Relaxed structures: Im-3m Li(110) on P4/nmm TaMoN(001)

9 cells of Li(110) on 8 of TaMoN(001), with [1-1-1] along [110]; the film is strained by +2.1% and −3.7% in the plane and +0.1% along its normal. The learned potential PET-MAD placed the film on the substrate, for up to three pairs of terminations. DFT then relaxed up to 6 Å on each side of the interface, with the rest of the substrate held and the rest of the film rigid, and the same atoms of each slab alone.

The interface (Li45Mo32N32Ta32), relaxed in r2SCAN+rVV10:
141
Lattice="6.1437 6.1437 0 -6.1437 6.1437 0 0 0 38.4" pbc="T T F"
N -0.003 1.529 6.661
N -3.075 4.601 6.661
N -0.003 4.601 6.661
N 3.069 4.601 6.661
N -3.075 7.673 6.661
N -0.003 7.673 6.661
N 3.069 7.673 6.661
N -0.003 10.745 6.661
Ta -1.538 3.066 7.024
Ta 1.534 3.066 7.024
Ta -4.61 6.137 7.024
Ta -1.538 6.137 7.024
Ta 1.534 6.137 7.024
Ta 4.606 6.137 7.024
Ta -1.538 9.209 7.024
Ta 1.534 9.209 7.024
Mo -0.005 1.532 8.855
Mo -3.076 4.604 8.855
Mo -0.005 4.604 8.855
Mo 3.067 4.604 8.855
Mo -3.076 7.676 8.855
Mo -0.004 7.676 8.855
Mo 3.067 7.676 8.855
Mo -0.005 10.748 8.855
Mo -1.542 3.068 10.341
Mo 1.53 3.068 10.341
Mo -4.614 6.14 10.341
Mo -1.542 6.14 10.341
Mo 1.53 6.14 10.341
Mo 4.602 6.14 10.341
Mo -1.542 9.212 10.341
Mo 1.53 9.212 10.341
Ta 0 1.536 12.177
Ta -3.072 4.608 12.177
Ta 0 4.608 12.177
Ta 3.072 4.608 12.177
Ta -3.072 7.68 12.177
Ta 0 7.68 12.177
Ta 3.072 7.68 12.177
Ta 0 10.752 12.177
N -1.536 3.072 12.515
N 1.536 3.072 12.515
N -4.608 6.144 12.515
N -1.536 6.144 12.515
N 1.536 6.144 12.515
N 4.608 6.144 12.515
N -1.536 9.216 12.515
N 1.536 9.216 12.515
N 0 1.536 14.431
N -3.072 4.608 14.431
N 0 4.608 14.431
N 3.072 4.608 14.431
N -3.072 7.68 14.431
N 0 7.68 14.431
N 3.072 7.68 14.431
N 0 10.752 14.431
Ta -1.536 3.072 14.77
Ta 1.536 3.072 14.77
Ta -4.608 6.144 14.77
Ta -1.536 6.144 14.77
Ta 1.536 6.144 14.77
Ta 4.608 6.144 14.77
Ta -1.536 9.216 14.77
Ta 1.536 9.216 14.77
Mo -0.001 1.537 16.607
Mo -3.072 4.608 16.608
Mo -0.002 4.609 16.608
Mo 3.071 4.608 16.607
Mo -3.072 7.679 16.608
Mo 0 7.679 16.609
Mo 3.07 7.681 16.608
Mo 0 10.751 16.607
Mo -1.539 3.075 18.108
Mo 1.534 3.072 18.102
Mo -4.607 6.141 18.103
Mo -1.537 6.143 18.112
Mo 1.535 6.145 18.11
Mo 4.607 6.146 18.101
Mo -1.536 9.215 18.105
Mo 1.537 9.214 18.111
Ta -0.001 1.538 19.984
Ta -3.073 4.607 20.017
Ta -0.002 4.614 19.997
Ta 3.072 4.61 19.976
Ta -3.074 7.676 19.986
Ta 0 7.676 19.995
Ta 3.071 7.684 20.007
Ta 0 10.749 19.989
N -1.533 3.074 20.273
N 1.537 3.073 20.27
N -4.612 6.145 20.265
N -1.538 6.148 20.291
N 1.539 6.141 20.288
N 4.608 6.144 20.264
N -1.541 9.216 20.277
N 1.531 9.213 20.283
Li 1.533 3.008 22.206
Li -1.456 3.09 22.207
Li -4.679 6.138 22.192
Li 4.667 6.176 22.195
Li 1.446 9.166 22.235
Li -1.596 9.302 22.221
Li 1.604 6.035 22.253
Li -1.54 6.246 22.261
Li -3.178 4.457 24.169
Li 3.261 8.052 24.264
Li -0.13 1.549 24.431
Li 0.268 10.753 24.431
Li -0.565 4.801 24.465
Li -3.49 7.034 24.458
Li 3.695 5.425 24.564
Li 0.771 7.208 24.553
Li 1.873 3.693 24.707
Li -1.474 8.584 24.726
Li -0.632 3.346 26.953
Li -3.362 4.711 26.953
Li 1.416 5.394 26.953
Li -1.314 6.759 26.953
Li 3.464 7.442 26.953
Li -4.045 8.125 26.953
Li 0.734 8.807 26.953
Li -1.997 10.172 26.953
Li 0.051 12.22 26.953
Li -0.29 1.641 29.368
Li 1.758 3.689 29.368
Li -0.973 5.055 29.368
Li 3.806 5.737 29.368
Li -3.703 6.42 29.368
Li 1.076 7.103 29.368
Li -1.655 8.468 29.368
Li 3.123 9.151 29.368
Li 0.393 10.516 29.368
Li -0.636 3.349 31.727
Li -3.366 4.714 31.727
Li 1.412 5.397 31.727
Li -1.319 6.762 31.727
Li 3.46 7.445 31.727
Li -4.049 8.128 31.727
Li 0.729 8.81 31.727
Li -2.001 10.176 31.727
Li 0.047 12.223 31.727

The strained slab of Im-3m Li(110) alone (Li45), relaxed in r2SCAN+rVV10:
45
Lattice="6.1437 6.1437 0 -6.1437 6.1437 0 0 0 23.04" pbc="T T F"
Li -0.649 3.341 6.749
Li -3.38 4.707 6.749
Li 1.399 5.389 6.749
Li -1.332 6.755 6.749
Li 3.447 7.437 6.749
Li -4.062 8.12 6.749
Li 0.716 8.803 6.749
Li -2.014 10.168 6.749
Li 0.033 12.216 6.749
Li -0.301 1.634 9.106
Li 1.746 3.682 9.106
Li -0.984 5.047 9.106
Li 3.794 5.73 9.106
Li -3.715 6.413 9.106
Li 1.064 7.095 9.106
Li -1.667 8.46 9.106
Li 3.112 9.143 9.106
Li 0.381 10.508 9.106
Li -0.644 3.338 11.517
Li -3.374 4.703 11.517
Li 1.404 5.386 11.517
Li -1.326 6.751 11.517
Li 3.452 7.434 11.517
Li -4.057 8.116 11.517
Li 0.722 8.799 11.517
Li -2.009 10.164 11.517
Li 0.039 12.212 11.517
Li -0.302 1.633 13.932
Li 1.746 3.681 13.932
Li -0.985 5.046 13.932
Li 3.794 5.729 13.932
Li -3.715 6.412 13.932
Li 1.063 7.094 13.932
Li -1.667 8.46 13.932
Li 3.111 9.142 13.932
Li 0.381 10.508 13.932
Li -0.648 3.341 16.291
Li -3.379 4.706 16.291
Li 1.4 5.389 16.291
Li -1.331 6.754 16.291
Li 3.448 7.437 16.291
Li -4.061 8.119 16.291
Li 0.717 8.802 16.291
Li -2.013 10.167 16.291
Li 0.034 12.215 16.291
